Relaxed point defects in BaNaSb (P-62m)

Each is one defect in a periodic cell, named by the atoms that it adds and removes. Nearby atoms may have rearranged, and its site needn't be the most stable one. Unless it was free, the lattice is the bulk crystal's, which may come from another functional.

Sb in place of one Na atom (Ba18Na17Sb19, charge -2), loosely relaxed in r2SCAN:
54
Lattice="0 0 10.1326 12.8073 7.3943 0 0 14.7886 0" pbc="T T T"
Sb 0.023 4.942 0.016
Na 3.268 5.606 0.04
Na 6.301 7.386 0.049
Na 11.806 9.071 0.019
Na 3.268 9.179 0.039
Sb 0.019 9.848 0.003
Sb 8.552 9.854 0.025
Na 7.605 12.978 0.012
Na 10.646 14.782 0.008
Na 7.608 16.595 0.013
Sb 8.565 19.717 0.029
Na 11.812 20.517 0.01
Sb 4.536 2.621 0.067
Sb 4.525 12.182 0.062
Ba 1.768 2.781 2.324
Ba 1.758 12.005 2.317
Ba 10.358 11.654 2.542
Ba 5.001 14.797 2.472
Sb 8.589 14.777 2.55
Ba 10.367 17.92 2.547
Ba 6.063 4.315 2.598
Ba 0.741 7.398 2.559
Sb 4.284 7.385 2.566
Ba 9.159 7.394 2.583
Ba 6.057 10.475 2.595
Sb 12.511 7.396 2.763
Na 3.193 5.507 5.044
Na 3.192 9.281 5.047
Sb 0.025 4.911 5.055
Na 6.259 7.398 5.071
Na 11.667 9.268 5.064
Sb 0.027 9.888 5.055
Sb 8.479 9.893 5.09
Sb 4.246 12.368 5.054
Na 7.507 13.03 5.096
Na 10.632 14.789 5.072
Na 7.507 16.541 5.094
Sb 4.252 17.215 5.052
Sb 8.49 19.671 5.085
Na 11.667 20.332 5.078
Na 1.972 14.794 5.185
Sb 12.359 7.439 7.436
Ba 6.036 4.3 7.599
Ba 0.732 7.394 7.581
Sb 4.284 7.39 7.603
Ba 9.003 7.393 7.639
Ba 6.047 10.49 7.609
Ba 10.37 11.627 7.617
Sb 8.625 14.77 7.616
Ba 10.365 17.913 7.618
Ba 1.817 2.932 7.714
Ba 1.806 11.839 7.705
Ba 4.946 14.794 7.719
Sb 1.721 14.773 9.338

Sb in place of one Na atom (Ba18Na17Sb19, charge -4), loosely relaxed in r2SCAN:
54
Lattice="0 0 10.1326 12.8073 7.3943 0 0 14.7886 0" pbc="T T T"
Sb 4.644 2.77 -0.001
Sb 0.052 4.929 0.001
Na 3.265 5.613 0.003
Na 11.865 8.986 0.004
Sb 2.079 14.8 0.002
Sb 8.585 19.71 0.001
Na 11.871 20.607 0.005
Ba 1.812 2.653 2.266
Ba 1.806 12.152 2.262
Ba 4.971 14.785 2.347
Ba 9.065 7.391 2.537
Ba 10.407 11.594 2.514
Sb 8.651 14.777 2.514
Ba 10.415 17.968 2.52
Ba 6.041 4.325 2.569
Ba 0.735 7.403 2.563
Sb 4.273 7.382 2.568
Ba 6.037 10.461 2.565
Sb 12.326 7.423 2.754
Sb 0.01 4.912 5.063
Na 3.141 5.437 5.063
Na 6.245 7.393 5.071
Na 11.608 9.228 5.068
Na 3.143 9.353 5.061
Sb 0.016 9.903 5.063
Sb 8.457 9.927 5.068
Sb 4.246 12.405 5.075
Na 7.501 13.047 5.067
Na 1.914 14.8 5.069
Na 10.644 14.788 5.064
Na 7.505 16.528 5.067
Sb 4.257 17.179 5.073
Sb 8.464 19.642 5.064
Na 11.606 20.387 5.066
Sb 12.321 7.421 7.386
Ba 6.034 4.325 7.554
Ba 0.739 7.397 7.56
Sb 4.27 7.383 7.561
Ba 9.04 7.398 7.594
Ba 6.039 10.457 7.553
Ba 10.416 11.581 7.604
Sb 8.658 14.776 7.606
Ba 10.413 17.966 7.607
Ba 4.975 14.777 7.787
Ba 1.812 2.659 7.876
Ba 1.808 12.138 7.862
Na 6.296 7.385 10.131
Na 3.271 9.177 10.131
Sb 8.567 9.841 10.124
Sb 0.058 9.86 10.128
Sb 4.631 12.029 10.13
Na 7.662 12.937 10.121
Na 10.687 14.777 10.123
Na 7.662 16.621 10.13

Sb in place of one Na atom (Ba18Na17Sb19, charge +1, atomic moments summing to 0.4 μB), relaxed in r2SCAN:
54
Lattice="0 0 10.1326 12.8073 7.3943 0 0 14.7886 0" pbc="T T T"
Sb 0.036 4.895 0.003
Sb 8.453 4.888 0.002
Na 6.276 7.395 -0.001
Na 11.764 9.131 0
Na 3.182 9.158 0
Sb 4.38 12.425 0.004
Na 7.604 13.047 0.004
Na 10.663 14.78 -0.001
Na 7.61 16.53 0.002
Sb 4.393 17.142 0.006
Ba 1.724 2.971 2.523
Ba 0.7 7.393 2.541
Sb 4.265 7.389 2.524
Ba 9.112 7.385 2.527
Ba 10.344 11.665 2.515
Ba 1.732 11.837 2.529
Sb 8.618 14.776 2.544
Ba 10.324 17.904 2.52
Ba 6.056 4.325 2.586
Sb 12.596 7.404 2.619
Ba 6.047 10.472 2.582
Ba 5.101 14.79 2.669
Sb 4.256 2.463 5.069
Sb 0.018 4.9 5.069
Sb 8.481 4.915 5.065
Na 3.2 5.598 5.058
Na 6.271 7.394 5.065
Na 3.207 9.2 5.057
Na 11.668 9.205 5.062
Sb 0.018 9.897 5.06
Sb 8.478 9.861 5.067
Sb 4.255 12.33 5.072
Na 7.598 12.988 5.067
Na 1.99 14.791 5.073
Na 10.641 14.784 5.063
Na 7.6 16.586 5.068
Na 11.662 20.382 5.066
Ba 6.048 4.327 7.548
Sb 12.594 7.409 7.506
Ba 5.113 14.788 7.453
Ba 1.732 2.977 7.607
Ba 0.701 7.394 7.588
Sb 4.263 7.391 7.601
Ba 9.115 7.383 7.61
Ba 6.045 10.468 7.557
Ba 10.344 11.663 7.615
Ba 1.731 11.829 7.599
Sb 8.626 14.775 7.591
Ba 10.328 17.907 7.614
Na 3.186 5.637 10.131
Sb 0.031 9.908 10.131
Sb 8.448 9.898 10.129
Sb 2.613 14.779 10.079
Na 11.776 20.46 10.127

Sb in place of one Na atom (Ba18Na17Sb19, charge -1, atomic moments summing to 0.4 μB), relaxed in r2SCAN:
54
Lattice="0 0 10.1326 12.8073 7.3943 0 0 14.7886 0" pbc="T T T"
Sb 0.012 4.939 0.016
Na 3.227 5.596 0.036
Na 6.284 7.388 0.035
Na 11.832 9.091 0.036
Na 3.242 9.173 0.025
Sb 0.029 9.892 0.011
Sb 8.526 9.854 0.026
Na 7.59 12.982 0.012
Na 10.645 14.788 0.015
Na 7.597 16.549 -0.001
Sb 4.433 17.272 0.008
Sb 8.502 19.688 0.018
Sb 4.453 12.205 0.054
Na 11.805 20.505 0.05
Ba 1.729 2.801 2.359
Ba 1.758 11.917 2.446
Sb 4.277 7.374 2.55
Ba 10.342 11.664 2.533
Ba 4.99 14.756 2.501
Sb 8.576 14.779 2.544
Ba 10.35 17.927 2.546
Ba 6.052 4.293 2.568
Ba 0.724 7.398 2.551
Ba 9.136 7.38 2.572
Ba 6.049 10.458 2.584
Sb 12.521 7.345 2.748
Sb 0.008 4.908 5.035
Na 3.196 5.548 5.003
Sb 4.247 17.213 5.033
Na 6.266 7.392 5.077
Na 3.192 9.232 5.077
Na 11.664 9.214 5.07
Sb 0.026 9.907 5.075
Sb 8.484 9.877 5.096
Sb 4.246 12.346 5.07
Na 7.538 13.008 5.081
Na 10.631 14.788 5.066
Na 7.534 16.549 5.072
Sb 8.474 19.678 5.089
Na 11.658 20.362 5.12
Na 1.978 14.796 5.171
Sb 12.48 7.451 7.537
Ba 1.788 3.08 7.588
Ba 6.032 4.298 7.576
Ba 0.708 7.411 7.59
Sb 4.261 7.358 7.603
Ba 9.053 7.378 7.646
Ba 6.027 10.461 7.614
Ba 10.355 11.641 7.625
Ba 5.047 14.771 7.598
Sb 8.641 14.766 7.606
Ba 10.339 17.905 7.622
Ba 1.809 11.906 7.718
Sb 2.053 15.039 9.442

Sb in place of one Na atom (Ba18Na17Sb19, charge -3, atomic moments summing to 0.3 μB), relaxed in r2SCAN:
54
Lattice="0 0 10.1326 12.8073 7.3943 0 0 14.7886 0" pbc="T T T"
Sb 4.598 2.673 0.013
Sb 0.052 4.919 0.013
Na 3.274 5.598 0.034
Na 6.297 7.391 0.02
Na 11.801 9.039 0.022
Na 3.272 9.187 0.032
Sb 8.569 9.846 0.012
Sb 0.058 9.877 0.008
Sb 4.585 12.119 0.011
Na 7.643 12.953 0.001
Na 10.684 14.783 0.018
Na 7.65 16.617 0.003
Sb 8.584 19.722 0.012
Na 11.804 20.552 0.017
Ba 1.798 2.624 2.214
Ba 1.784 12.178 2.202
Ba 5.026 14.793 2.405
Ba 10.403 11.621 2.542
Sb 8.644 14.776 2.536
Ba 10.412 17.951 2.542
Ba 6.056 4.319 2.586
Ba 0.753 7.4 2.568
Sb 4.296 7.385 2.564
Ba 9.054 7.391 2.578
Ba 6.055 10.471 2.585
Sb 12.35 7.413 2.781
Na 3.176 5.464 5.026
Na 3.174 9.327 5.031
Sb 4.247 12.396 5.043
Sb 4.253 17.181 5.049
Sb 0.034 4.891 5.068
Na 6.251 7.392 5.071
Na 11.644 9.233 5.095
Sb 0.037 9.91 5.073
Sb 8.481 9.91 5.091
Na 7.524 13.038 5.088
Na 1.945 14.797 5.097
Na 10.661 14.786 5.077
Na 7.527 16.528 5.083
Sb 8.49 19.655 5.087
Na 11.656 20.358 5.099
Sb 12.396 7.419 7.463
Ba 6.042 4.319 7.571
Ba 0.75 7.397 7.575
Sb 4.281 7.386 7.585
Ba 9.037 7.39 7.614
Ba 6.052 10.468 7.58
Ba 10.39 11.633 7.618
Sb 8.65 14.774 7.617
Ba 10.391 17.931 7.621
Ba 1.818 2.844 7.765
Ba 1.805 11.951 7.769
Ba 4.947 14.795 7.762
Sb 1.854 14.795 9.696

Sb in place of one Ba atom (Ba17Na18Sb19, charge -1), relaxed in r2SCAN:
54
Lattice="0 0 10.1326 12.8073 7.3943 0 0 14.7886 0" pbc="T T T"
Sb 4.239 2.491 0.038
Na 3.211 5.626 0.045
Na 6.307 7.377 -0.001
Na 3.236 9.18 0.004
Na 7.449 13.085 0.173
Na 2.182 14.763 0.223
Na 7.446 16.402 0.276
Ba 1.687 2.972 2.528
Ba 6.085 4.329 2.525
Ba 0.585 7.386 2.523
Sb 4.261 7.394 2.532
Ba 9.155 7.387 2.52
Sb 12.631 7.353 2.526
Ba 6.016 10.562 2.534
Ba 10.383 11.606 2.523
Ba 1.888 11.829 2.528
Sb 9.011 14.739 2.539
Sb 4.618 15.605 2.496
Ba 10.422 17.909 2.525
Na 2.221 14.761 4.804
Na 7.444 16.408 4.796
Na 7.449 13.079 4.897
Sb 4.255 2.498 4.997
Na 3.214 5.622 5.016
Sb 0.023 4.888 5.101
Na 6.307 7.37 5.062
Na 11.75 9.13 5.082
Na 3.239 9.181 5.062
Sb 8.52 9.845 5.063
Sb 0.05 9.864 5.092
Sb 4.277 12.287 5.121
Na 10.654 14.771 5.123
Sb 8.527 19.672 5.072
Na 11.788 20.39 5.08
Ba 1.721 3.035 7.593
Ba 6.151 4.214 7.6
Sb 4.31 7.283 7.6
Ba 0.769 7.386 7.606
Ba 9.233 7.386 7.602
Ba 6.055 10.472 7.597
Ba 10.255 11.717 7.605
Ba 1.786 11.751 7.6
Ba 4.956 14.7 7.591
Sb 0.006 14.782 7.597
Sb 8.462 14.788 7.598
Ba 10.306 17.822 7.609
Sb 0.027 4.889 10.093
Na 11.743 9.131 10.111
Sb 0.048 9.864 10.106
Sb 8.514 9.852 10.13
Sb 4.282 12.292 10.083
Na 10.654 14.773 10.077
Sb 8.527 19.677 10.124
Na 11.78 20.39 10.114

Sb in place of one Ba atom (Ba17Na18Sb19, charge -3), relaxed in r2SCAN:
54
Lattice="0 0 10.1326 12.8073 7.3943 0 0 14.7886 0" pbc="T T T"
Sb 8.538 4.962 0.016
Na 6.301 7.391 0.013
Sb 8.541 9.877 0.029
Na 7.356 16.438 0.219
Na 7.326 13.106 0.327
Na 2.52 14.815 0.465
Ba 1.867 3.109 2.528
Ba 5.986 4.263 2.526
Ba 0.51 7.445 2.531
Sb 4.158 7.351 2.537
Ba 9.242 7.421 2.538
Sb 12.752 7.452 2.53
Ba 5.972 10.404 2.548
Ba 1.872 11.748 2.536
Ba 10.37 11.69 2.533
Sb 4.732 13.437 2.466
Sb 9.027 14.864 2.54
Ba 10.412 17.967 2.531
Na 2.616 14.812 4.49
Na 7.295 13.146 4.704
Na 7.408 16.5 4.875
Sb 8.557 9.866 5.04
Sb 4.263 2.641 5.122
Sb 8.545 4.958 5.055
Na 3.203 5.641 5.101
Na 6.301 7.373 5.066
Na 3.192 9.182 5.126
Na 11.835 9.182 5.072
Sb 12.798 12.349 5.102
Sb 12.795 17.28 5.106
Na 11.84 20.476 5.071
Na 10.596 14.816 5.155
Sb 4.233 12.213 5.341
Ba 1.777 3.038 7.593
Ba 6.055 4.299 7.608
Ba 0.729 7.429 7.602
Sb 4.282 7.394 7.607
Ba 9.236 7.42 7.605
Sb 12.726 7.457 7.612
Ba 6.117 10.483 7.586
Ba 10.259 11.74 7.597
Ba 1.649 11.842 7.587
Ba 4.935 14.815 7.58
Sb 8.458 14.801 7.596
Ba 10.264 17.883 7.615
Sb 4.235 12.231 9.837
Na 10.593 14.819 10.048
Sb 4.25 2.633 10.062
Na 3.199 5.643 10.097
Na 3.199 9.183 10.076
Na 11.815 9.181 10.129
Sb 12.794 12.35 10.1
Sb 12.795 17.279 10.088
Na 11.82 20.472 10.13

Sb in place of one Ba atom (Ba17Na18Sb19, charge -2, atomic moments summing to 0.4 μB), relaxed in r2SCAN:
54
Lattice="0 0 10.1326 12.8073 7.3943 0 0 14.7886 0" pbc="T T T"
Na 6.303 7.379 0
Sb 8.545 19.685 0.004
Na 7.42 13.077 0.183
Na 2.34 14.761 0.32
Na 7.381 16.417 0.303
Ba 1.779 3.011 2.526
Ba 6.044 4.325 2.529
Ba 0.56 7.384 2.526
Sb 4.216 7.382 2.529
Ba 9.19 7.372 2.527
Sb 12.69 7.362 2.524
Ba 5.995 10.543 2.529
Ba 10.385 11.599 2.527
Ba 1.887 11.766 2.524
Sb 9.006 14.715 2.536
Sb 4.702 15.916 2.527
Ba 10.403 17.877 2.527
Na 2.349 14.761 4.721
Na 7.389 16.42 4.769
Na 7.422 13.079 4.88
Sb 0.001 4.895 5.106
Na 3.21 5.607 5.069
Na 6.307 7.375 5.061
Na 11.784 9.119 5.08
Na 3.224 9.158 5.074
Sb 0.021 9.846 5.092
Sb 8.536 9.833 5.059
Sb 4.265 12.213 5.128
Na 10.622 14.76 5.132
Sb 8.547 19.686 5.057
Na 11.81 20.39 5.072
Sb 4.237 2.546 5.194
Ba 1.683 2.999 7.598
Ba 6.129 4.272 7.6
Sb 4.293 7.335 7.593
Ba 0.748 7.383 7.597
Ba 9.232 7.375 7.6
Ba 6.054 10.481 7.6
Ba 1.783 11.736 7.602
Ba 10.253 11.699 7.599
Ba 4.948 14.719 7.595
Sb 8.46 14.767 7.596
Ba 10.289 17.822 7.602
Sb 12.782 22.141 7.596
Sb 4.231 2.544 9.995
Sb 0.003 4.898 10.09
Na 3.206 5.61 10.12
Na 11.783 9.119 10.111
Na 3.223 9.159 10.118
Sb 0.022 9.844 10.105
Sb 8.531 9.836 10.121
Sb 4.268 12.212 10.067
Na 10.625 14.761 10.064
Na 11.809 20.387 10.12

Na in place of one Sb atom (Ba18Na19Sb17, charge +2), loosely relaxed in r2SCAN:
54
Lattice="0 0 10.1326 12.8073 7.3943 0 0 14.7886 0" pbc="T T T"
Na 0.03 4.919 0.004
Sb 8.543 4.935 0.004
Na 3.484 5.675 0.002
Na 11.707 8.942 0.001
Na 3.242 9.158 0.001
Sb 8.639 9.928 0.003
Sb 4.275 12.333 0
Na 7.542 13.017 0.002
Na 2.044 14.814 0.001
Na 7.447 16.61 0.002
Ba 6.073 4.319 2.532
Sb 4.284 7.4 2.546
Ba 9.244 7.393 2.532
Ba 6.029 10.486 2.51
Ba 1.803 11.73 2.507
Sb 0.004 14.772 2.536
Ba 4.985 14.778 2.506
Sb 8.537 14.798 2.532
Ba 10.312 17.892 2.536
Ba 1.881 2.977 2.691
Ba 0.756 7.532 2.669
Ba 10.184 11.69 2.669
Sb 0.008 4.933 5.071
Sb 8.543 4.937 5.061
Na 3.297 5.628 5.063
Na 6.339 7.389 5.069
Na 11.757 9.134 5.068
Na 3.335 9.247 5.066
Sb 8.483 9.848 5.058
Sb 0.017 9.932 5.064
Sb 4.28 12.331 5.064
Na 7.431 13.057 5.068
Na 2.075 14.681 5.064
Na 10.57 14.828 5.067
Na 7.542 16.58 5.063
Sb 4.333 17.222 5.061
Na 11.763 20.42 5.061
Ba 1.879 2.976 7.441
Ba 0.766 7.536 7.45
Ba 10.2 11.678 7.454
Ba 6.071 4.321 7.592
Sb 4.287 7.404 7.586
Ba 9.245 7.387 7.59
Ba 6.032 10.488 7.623
Ba 1.799 11.731 7.626
Sb 0.004 14.781 7.59
Ba 4.992 14.772 7.617
Sb 8.542 14.794 7.598
Ba 10.32 17.896 7.599
Sb 4.162 2.536 10.13
Na 6.394 7.438 10.131
Sb 0.012 9.75 10.127
Na 10.444 14.978 10.125
Na 11.794 20.327 10.13

Na in place of one Sb atom (Ba18Na19Sb17, charge -2, atomic moments summing to 0.4 μB), loosely relaxed in r2SCAN:
54
Lattice="0 0 10.1326 12.8073 7.3943 0 0 14.7886 0" pbc="T T T"
Na 7.509 13 0.022
Na 2.122 14.812 0.005
Na 10.597 14.793 0.02
Na 7.525 16.568 0.019
Ba 1.84 3.161 2.519
Ba 6.078 4.272 2.527
Ba 0.698 7.4 2.534
Sb 4.28 7.377 2.529
Ba 9.196 7.378 2.524
Ba 6.056 10.479 2.51
Ba 10.371 11.608 2.52
Ba 1.77 11.712 2.524
Ba 4.864 14.771 2.514
Sb 8.539 14.787 2.53
Ba 10.401 17.988 2.54
Na 12.805 22.164 2.53
Na 7.508 13.005 5.038
Na 10.6 14.787 5.039
Na 7.51 16.561 5.04
Na 11.733 20.342 5.049
Sb 0.001 4.958 5.1
Na 3.246 5.61 5.089
Na 6.317 7.38 5.082
Na 3.243 9.163 5.079
Na 11.738 9.23 5.069
Sb 0.013 9.796 5.094
Sb 8.51 9.88 5.086
Sb 4.308 12.304 5.101
Na 2.132 14.788 5.069
Sb 4.302 17.267 5.088
Sb 8.482 19.683 5.099
Sb 0.001 0.004 7.592
Ba 1.766 3.048 7.618
Ba 6.048 4.315 7.595
Ba 0.72 7.392 7.598
Sb 4.274 7.383 7.595
Ba 9.288 7.397 7.58
Ba 6.051 10.468 7.593
Ba 1.763 11.74 7.594
Ba 10.31 11.72 7.601
Ba 5.001 14.786 7.6
Sb 8.544 14.78 7.596
Ba 10.314 17.853 7.59
Sb 0.002 4.976 10.106
Na 3.258 5.621 10.107
Na 6.33 7.393 10.102
Na 3.25 9.174 10.11
Na 11.759 9.243 10.125
Sb 0.003 9.813 10.09
Sb 8.511 9.877 10.088
Sb 4.315 12.293 10.095
Sb 4.33 17.284 10.092
Sb 8.51 19.695 10.096
Na 11.745 20.333 10.127

Na in place of one Sb atom (Ba18Na19Sb17, charge +3, atomic moments summing to 0.3 μB), loosely relaxed in r2SCAN:
54
Lattice="0 0 10.1326 12.8073 7.3943 0 0 14.7886 0" pbc="T T T"
Sb 8.539 4.938 0.001
Na 3.571 5.701 0.002
Na 11.689 8.855 0.002
Na 3.246 9.157 0
Na 7.537 13.02 0.002
Na 2.043 14.808 0
Na 7.437 16.623 0
Na 11.789 20.301 -0.001
Ba 6.079 4.334 2.539
Sb 4.293 7.412 2.546
Ba 9.254 7.372 2.534
Ba 6.015 10.512 2.502
Ba 1.824 11.735 2.496
Sb 0.012 14.766 2.535
Ba 4.98 14.754 2.499
Sb 8.527 14.793 2.536
Ba 10.3 17.892 2.539
Ba 1.904 2.938 2.747
Ba 0.784 7.577 2.73
Ba 10.144 11.684 2.735
Sb 0.009 4.933 5.064
Sb 8.54 4.935 5.063
Na 3.319 5.64 5.065
Na 6.341 7.392 5.068
Na 11.758 9.111 5.06
Na 3.362 9.259 5.061
Sb 8.47 9.847 5.07
Sb 0.021 9.945 5.057
Sb 4.274 12.333 5.065
Na 7.394 13.079 5.069
Na 2.068 14.664 5.062
Na 10.553 14.837 5.064
Na 7.534 16.575 5.067
Sb 4.338 17.213 5.065
Na 11.764 20.42 5.062
Ba 1.908 2.94 7.386
Ba 0.783 7.574 7.396
Ba 10.146 11.673 7.39
Ba 6.077 4.333 7.591
Sb 4.287 7.414 7.585
Ba 9.254 7.378 7.591
Ba 6.023 10.505 7.632
Ba 1.826 11.738 7.633
Sb 0.009 14.774 7.589
Ba 4.983 14.754 7.629
Sb 8.537 14.788 7.597
Ba 10.299 17.894 7.597
Sb 4.09 2.573 10.13
Na 0.03 4.906 10.126
Na 6.411 7.46 10.129
Sb 0.016 9.666 10.131
Sb 8.715 9.975 10.13
Sb 4.274 12.33 10.131
Na 10.381 15.029 10.13

Na in place of one Sb atom (Ba18Na19Sb17, charge +1, atomic moments summing to 0.2 μB), relaxed in r2SCAN:
54
Lattice="0 0 10.1326 12.8073 7.3943 0 0 14.7886 0" pbc="T T T"
Na 0.037 4.995 0.01
Na 11.708 8.997 0.006
Na 3.234 9.136 0
Sb 8.596 9.899 0.009
Sb 4.269 12.327 -0.001
Na 7.543 13.016 0.001
Na 10.452 14.938 0.033
Na 11.803 20.344 -0.001
Ba 6.071 4.315 2.537
Sb 4.293 7.389 2.535
Ba 9.241 7.393 2.54
Ba 6.033 10.479 2.527
Ba 1.802 11.708 2.521
Sb 0.008 14.766 2.536
Ba 4.974 14.785 2.521
Ba 10.317 17.891 2.547
Ba 0.734 7.479 2.627
Sb 8.495 14.831 2.555
Ba 1.86 3.016 2.651
Ba 10.155 11.731 2.663
Sb 0.001 4.929 5.068
Sb 8.55 4.935 5.062
Na 3.294 5.631 5.064
Na 6.354 7.398 5.062
Na 11.768 9.142 5.065
Na 3.325 9.224 5.053
Sb 0.019 9.897 5.054
Sb 8.499 9.853 5.077
Sb 4.269 12.333 5.065
Na 7.438 13.059 5.072
Na 2.064 14.711 5.067
Na 10.572 14.821 5.072
Na 7.517 16.586 5.071
Sb 4.307 17.235 5.057
Na 11.774 20.407 5.063
Ba 1.879 3.014 7.485
Ba 0.813 7.494 7.468
Ba 10.209 11.686 7.485
Ba 6.081 4.319 7.583
Sb 4.351 7.422 7.567
Ba 9.233 7.386 7.59
Ba 6.05 10.502 7.612
Ba 1.801 11.713 7.607
Sb 0 14.771 7.597
Ba 4.986 14.782 7.612
Sb 8.538 14.795 7.601
Ba 10.325 17.884 7.588
Sb 4.226 2.489 10.126
Sb 8.551 4.936 10.126
Na 3.45 5.653 10.075
Na 6.38 7.431 10.13
Sb 0.009 9.763 10.126
Na 2.045 14.816 10.13
Na 7.46 16.604 10.131

Na in place of one Sb atom (Ba18Na19Sb17, charge -1, atomic moments summing to 0.6 μB), relaxed in r2SCAN:
54
Lattice="0 0 10.1326 12.8073 7.3943 0 0 14.7886 0" pbc="T T T"
Na 7.511 13.004 0.023
Na 10.598 14.788 0.019
Na 7.515 16.565 0.021
Ba 1.828 3.142 2.53
Ba 6.057 4.291 2.53
Ba 0.698 7.397 2.527
Sb 4.271 7.39 2.53
Ba 9.177 7.395 2.527
Ba 6.064 10.481 2.534
Ba 1.818 11.636 2.529
Ba 10.353 11.635 2.529
Na 0.002 14.784 2.531
Ba 4.905 14.791 2.529
Sb 8.543 14.781 2.529
Ba 10.368 17.935 2.528
Na 7.512 13.005 5.037
Na 10.597 14.789 5.037
Na 7.514 16.566 5.038
Sb 4.294 2.482 5.083
Sb 8.515 4.918 5.076
Sb 0.011 4.958 5.083
Na 3.25 5.616 5.082
Na 6.316 7.387 5.078
Na 3.245 9.164 5.08
Na 11.743 9.245 5.104
Sb 0.009 9.829 5.079
Sb 8.513 9.869 5.079
Sb 4.292 12.302 5.079
Na 2.14 14.787 5.106
Na 11.753 20.334 5.112
Ba 1.783 3.072 7.6
Ba 6.052 4.307 7.594
Ba 0.713 7.4 7.593
Sb 4.274 7.382 7.595
Ba 9.264 7.401 7.587
Ba 6.054 10.475 7.594
Ba 1.772 11.72 7.593
Ba 10.298 11.735 7.593
Sb 0.005 14.785 7.592
Ba 5.017 14.794 7.594
Sb 8.541 14.782 7.596
Ba 10.306 17.838 7.597
Sb 4.295 2.48 10.114
Sb 8.518 4.919 10.102
Sb 0.008 4.962 10.11
Na 3.253 5.619 10.114
Na 6.321 7.39 10.109
Na 3.248 9.166 10.11
Na 11.744 9.243 10.085
Sb 0.009 9.831 10.105
Sb 8.513 9.866 10.107
Sb 4.294 12.301 10.106
Na 2.13 14.781 10.08
Na 11.755 20.334 10.072

Na in place of one Ba atom (Ba17Na19Sb18, charge -1), loosely relaxed in r2SCAN:
54
Lattice="0 0 10.1326 12.8073 7.3943 0 0 14.7886 0" pbc="T T T"
Na 6.316 7.389 0.005
Sb 4.264 12.318 0.001
Na 10.577 14.79 -0.001
Sb 4.265 17.245 0.007
Na 7.444 13.056 0.059
Na 2.153 14.784 0.088
Na 7.442 16.515 0.058
Ba 1.838 3.018 2.529
Ba 6.005 4.223 2.53
Ba 0.689 7.397 2.524
Sb 4.273 7.381 2.53
Ba 9.22 7.408 2.529
Sb 12.759 7.382 2.529
Ba 6.02 10.552 2.529
Ba 10.316 11.706 2.527
Ba 1.827 11.755 2.528
Na 5.071 14.79 2.545
Sb 8.589 14.786 2.526
Ba 10.336 17.865 2.529
Na 7.447 13.049 5
Na 2.148 14.784 4.975
Na 10.575 14.79 5.048
Na 7.445 16.515 5.006
Sb 4.264 2.461 5.062
Na 3.244 5.59 5.069
Na 6.315 7.39 5.052
Na 3.242 9.183 5.054
Na 11.793 9.169 5.058
Sb -0.001 9.858 5.069
Sb 8.537 9.865 5.067
Sb 4.261 12.325 5.051
Sb 12.806 12.325 5.087
Sb 8.538 19.712 5.079
Na 11.793 20.399 5.064
Ba 1.795 3.07 7.601
Ba 6.035 4.279 7.599
Ba 0.713 7.383 7.595
Sb 4.27 7.382 7.596
Ba 9.242 7.402 7.597
Ba 6.038 10.492 7.599
Ba 1.798 11.719 7.596
Ba 10.301 11.713 7.598
Sb 0.01 14.779 7.594
Ba 4.952 14.798 7.595
Sb 8.518 14.778 7.593
Ba 10.301 17.861 7.598
Sb -0.001 4.931 10.111
Na 3.242 5.591 10.131
Na 3.24 9.181 10.128
Na 11.789 9.17 10.126
Sb 8.534 9.866 10.118
Sb 12.805 17.253 10.128
Sb 8.538 19.712 10.121
Na 11.797 20.402 10.127

Ba in place of one Sb atom (Ba19Na18Sb17, charge +1, atomic moments summing to 0.6 μB), relaxed in r2SCAN:
54
Lattice="0 0 10.1326 12.8073 7.3943 0 0 14.7886 0" pbc="T T T"
Na 6.31 7.36 0.012
Na 7.496 12.974 0.049
Na 10.57 14.76 0.001
Na 7.529 16.534 0.01
Ba 2.339 3.937 2.498
Ba 6.183 4.263 2.518
Sb 4.154 7.236 2.522
Ba 0.571 7.427 2.517
Ba 9.306 7.394 2.525
Ba 6.034 10.397 2.52
Ba 1.837 11.538 2.526
Ba 10.303 11.637 2.516
Ba 4.921 14.773 2.51
Sb 8.534 14.753 2.521
Ba 10.327 17.881 2.523
Ba 0.356 0.944 2.765
Sb 0.001 4.839 5.033
Na 6.308 7.353 5.044
Sb 4.282 12.26 5.049
Na 7.494 12.976 5.011
Na 10.566 14.755 5.036
Na 7.516 16.521 5.038
Na 3.228 9.124 5.069
Sb 8.437 9.854 5.071
Sb 4.251 17.218 5.053
Sb 12.792 17.185 5.07
Sb 8.504 19.666 5.071
Na 11.701 20.273 5.098
Na 3.278 5.664 5.251
Na 2.356 14.685 5.385
Na 11.471 9.343 5.454
Sb 0.004 14.733 7.509
Ba 1.777 3.04 7.583
Ba 6.052 4.257 7.588
Ba 9.16 7.328 7.583
Ba 0.653 7.351 7.584
Sb 4.286 7.399 7.587
Ba 6.026 10.453 7.601
Ba 1.771 11.606 7.58
Ba 10.201 11.793 7.613
Ba 5.109 14.745 7.61
Sb 8.549 14.784 7.593
Ba 10.297 17.827 7.596
Na 11.573 9.256 9.807
Na 3.278 5.668 9.91
Na 2.224 14.701 9.873
Na 3.217 9.12 10.11
Sb 8.466 9.838 10.118
Sb 12.801 12.244 10.131
Sb 4.269 12.272 10.126
Sb 4.262 17.218 10.111
Sb 12.798 17.204 10.104
Sb 8.521 19.685 10.103
Na 11.752 20.353 10.094
